Relaxed structures: Zn(0001) on TiO2-ended BaTiO3(001) (cubic perovskite structure)

The metal film is strained to fit the substrate, and the learned potential PET-MAD placed it. DFT then relaxed the substrate's upper half and the film's two nearest planes, with the rest of the film rigid.

The substrate's slab alone (18 Ba, 54 O and 18 Ti atoms), relaxed in r2SCAN+rVV10:
90
Lattice="-7.9648 0 0 -3.9824 -11.9472 0 0 0 30.7425" pbc="T T F"
Ba -11.941 -11.94 5.522
Ba -7.959 -11.94 5.522
O -9.96 -9.96 5.5
O -5.978 -9.96 5.5
Ba -7.959 -7.958 5.522
Ba -3.976 -7.958 5.522
O -5.978 -5.978 5.5
O -1.995 -5.978 5.5
Ba -7.959 -3.975 5.522
Ba -3.976 -3.975 5.522
O -5.978 -1.995 5.5
O -1.995 -1.995 5.5
O -7.972 -9.96 7.413
O -3.99 -9.96 7.413
Ti -9.943 -9.941 7.387
Ti -5.96 -9.941 7.387
O -9.96 -7.973 7.413
O -5.978 -7.973 7.413
Ti -9.943 -5.959 7.387
O -7.972 -5.978 7.413
Ti -5.96 -5.959 7.387
O -3.99 -5.978 7.413
O -5.978 -3.99 7.413
O -1.995 -3.99 7.413
O -7.972 -1.995 7.413
Ti -5.96 -1.977 7.387
O -3.99 -1.995 7.413
Ti -1.978 -1.977 7.387
O -5.978 -0.008 7.413
O -1.995 -0.008 7.413
O -9.956 -9.956 9.457
O -5.974 -9.956 9.457
Ba -7.965 -7.965 9.457
Ba -3.982 -7.965 9.457
O -5.974 -5.974 9.457
O -1.991 -5.974 9.457
Ba -7.965 -3.982 9.457
Ba -3.982 -3.982 9.457
O -5.974 -1.991 9.457
O -1.991 -1.991 9.457
Ba -3.982 0 9.457
Ba 0 0 9.457
O -9.96 -11.897 11.435
O -5.978 -11.899 11.435
Ti -9.882 -10.025 11.412
Ti -5.899 -10.022 11.41
O -8.009 -9.929 11.434
O -4.027 -9.929 11.435
O -9.978 -7.915 11.435
O -5.996 -7.917 11.435
Ti -9.878 -6.042 11.411
Ti -5.896 -6.041 11.411
O -8.015 -5.948 11.435
O -4.033 -5.948 11.435
O -5.982 -3.934 11.435
O -2 -3.933 11.435
Ti -6.043 -2.06 11.411
Ti -2.061 -2.058 11.409
O -7.933 -1.964 11.433
O -3.952 -1.965 11.433
O -9.978 -9.933 13.441
O -5.996 -9.934 13.443
O -5.999 -5.951 13.443
O -2.016 -5.95 13.443
O -5.98 -1.969 13.441
O -1.997 -1.968 13.444
Ba -7.948 -7.983 13.518
Ba -3.964 -7.982 13.519
Ba -7.96 -3.998 13.519
Ba -3.976 -3.999 13.521
Ba -7.953 -0.018 13.518
Ba -3.971 -0.018 13.518
Ti -9.88 -10.032 15.316
Ti -5.898 -10.034 15.316
Ti -9.883 -6.05 15.316
Ti -5.903 -6.055 15.315
Ti -5.898 -2.071 15.317
Ti -1.913 -2.066 15.318
O -10.016 -11.841 15.442
O -6.034 -11.846 15.443
O -8.066 -9.893 15.441
O -4.085 -9.894 15.441
O -10.017 -7.863 15.442
O -6.035 -7.865 15.44
O -8.066 -5.912 15.442
O -4.086 -5.912 15.442
O -6.035 -3.878 15.442
O -2.052 -3.879 15.443
O -8.062 -1.929 15.444
O -4.08 -1.929 15.443

The substrate's slab alone (18 Ba, 54 O and 18 Ti atoms), relaxed in r2SCAN+rVV10:
90
Lattice="-7.9648 0 0 -3.9824 -11.9472 0 0 0 30.7425" pbc="T T F"
Ba -11.941 -11.94 5.522
Ba -7.959 -11.94 5.522
O -9.96 -9.96 5.5
O -5.978 -9.96 5.5
Ba -7.959 -7.958 5.522
Ba -3.976 -7.958 5.522
O -5.978 -5.978 5.5
O -1.995 -5.978 5.5
Ba -7.959 -3.975 5.522
Ba -3.976 -3.975 5.522
O -5.978 -1.995 5.5
O -1.995 -1.995 5.5
O -7.972 -9.96 7.413
O -3.99 -9.96 7.413
Ti -9.943 -9.941 7.387
Ti -5.96 -9.941 7.387
O -9.96 -7.973 7.413
O -5.978 -7.973 7.413
Ti -9.943 -5.959 7.387
O -7.972 -5.978 7.413
Ti -5.96 -5.959 7.387
O -3.99 -5.978 7.413
O -5.978 -3.99 7.413
O -1.995 -3.99 7.413
O -7.972 -1.995 7.413
Ti -5.96 -1.977 7.387
O -3.99 -1.995 7.413
Ti -1.978 -1.977 7.387
O -5.978 -0.008 7.413
O -1.995 -0.008 7.413
O -9.956 -9.956 9.457
O -5.974 -9.956 9.457
Ba -7.965 -7.965 9.457
Ba -3.982 -7.965 9.457
O -5.974 -5.974 9.457
O -1.991 -5.974 9.457
Ba -7.965 -3.982 9.457
Ba -3.982 -3.982 9.457
O -5.974 -1.991 9.457
O -1.991 -1.991 9.457
Ba -3.982 0 9.457
Ba 0 0 9.457
O -9.958 -11.943 11.428
O -5.976 -11.943 11.428
Ti -9.949 -9.964 11.405
O -7.97 -9.955 11.428
Ti -5.966 -9.964 11.405
O -3.988 -9.955 11.428
O -9.958 -7.96 11.428
O -5.976 -7.96 11.428
Ti -9.949 -5.981 11.405
O -7.97 -5.972 11.428
Ti -5.966 -5.981 11.405
O -3.988 -5.972 11.428
O -5.976 -3.978 11.428
O -1.993 -3.978 11.428
O -7.97 -1.99 11.428
Ti -5.966 -1.999 11.405
O -3.988 -1.99 11.428
Ti -1.984 -1.999 11.405
O -9.969 -9.944 13.434
O -5.986 -9.944 13.434
O -5.986 -5.962 13.434
O -2.004 -5.962 13.434
O -5.986 -1.98 13.434
O -2.004 -1.98 13.434
Ba -7.954 -7.976 13.505
Ba -3.972 -7.976 13.505
Ba -7.954 -3.994 13.505
Ba -3.972 -3.994 13.505
Ba -7.954 -0.012 13.505
Ba -3.972 -0.012 13.505
Ti -9.879 -10.034 15.31
Ti -5.896 -10.034 15.31
Ti -9.879 -6.052 15.31
Ti -5.896 -6.052 15.31
Ti -5.896 -2.07 15.31
Ti -1.914 -2.07 15.31
O -10.016 -11.848 15.435
O -6.034 -11.848 15.435
O -8.065 -9.897 15.435
O -4.082 -9.897 15.435
O -10.016 -7.866 15.435
O -6.034 -7.866 15.435
O -8.065 -5.914 15.435
O -4.083 -5.914 15.435
O -6.034 -3.883 15.435
O -2.051 -3.883 15.435
O -8.065 -1.932 15.435
O -4.082 -1.932 15.435

The strained film alone (60 Zn atoms), relaxed in r2SCAN+rVV10:
60
Lattice="-7.9648 0 0 -3.9824 -11.9472 0 0 0 30.7425" pbc="T T F"
Zn -9.382 -11.408 18.009
Zn -6.727 -11.408 18.009
Zn -4.072 -11.408 18.009
Zn -10.709 -9.018 18.009
Zn -8.055 -9.018 18.009
Zn -5.4 -9.018 18.009
Zn -9.382 -6.629 18.009
Zn -6.727 -6.629 18.009
Zn -4.072 -6.629 18.009
Zn -8.055 -4.24 18.009
Zn -5.4 -4.24 18.009
Zn -2.745 -4.24 18.009
Zn -6.727 -1.85 18.009
Zn -4.072 -1.85 18.009
Zn -1.417 -1.85 18.009
Zn -10.709 -10.63 20.294
Zn -8.054 -10.63 20.294
Zn -5.399 -10.63 20.294
Zn -9.381 -8.24 20.294
Zn -6.726 -8.24 20.294
Zn -4.071 -8.24 20.294
Zn -8.054 -5.851 20.294
Zn -5.399 -5.851 20.294
Zn -2.744 -5.851 20.294
Zn -6.726 -3.461 20.294
Zn -4.071 -3.461 20.294
Zn -1.416 -3.461 20.294
Zn -8.054 -1.072 20.294
Zn -5.399 -1.072 20.294
Zn -2.744 -1.072 20.294
Zn -9.38 -11.422 22.51
Zn -6.725 -11.422 22.51
Zn -4.071 -11.422 22.51
Zn -10.708 -9.032 22.51
Zn -8.053 -9.032 22.51
Zn -5.398 -9.032 22.51
Zn -9.38 -6.643 22.51
Zn -6.725 -6.643 22.51
Zn -4.07 -6.643 22.51
Zn -8.053 -4.253 22.51
Zn -5.398 -4.253 22.51
Zn -2.743 -4.253 22.51
Zn -6.725 -1.864 22.51
Zn -4.071 -1.864 22.51
Zn -1.416 -1.864 22.51
Zn -10.708 -10.625 24.88
Zn -8.053 -10.625 24.88
Zn -5.398 -10.625 24.88
Zn -9.38 -8.236 24.88
Zn -6.725 -8.236 24.88
Zn -4.07 -8.236 24.88
Zn -8.053 -5.846 24.88
Zn -5.398 -5.846 24.88
Zn -2.743 -5.846 24.88
Zn -6.725 -3.457 24.88
Zn -4.07 -3.457 24.88
Zn -1.415 -3.457 24.88
Zn -8.053 -1.067 24.88
Zn -5.398 -1.067 24.88
Zn -2.743 -1.067 24.88
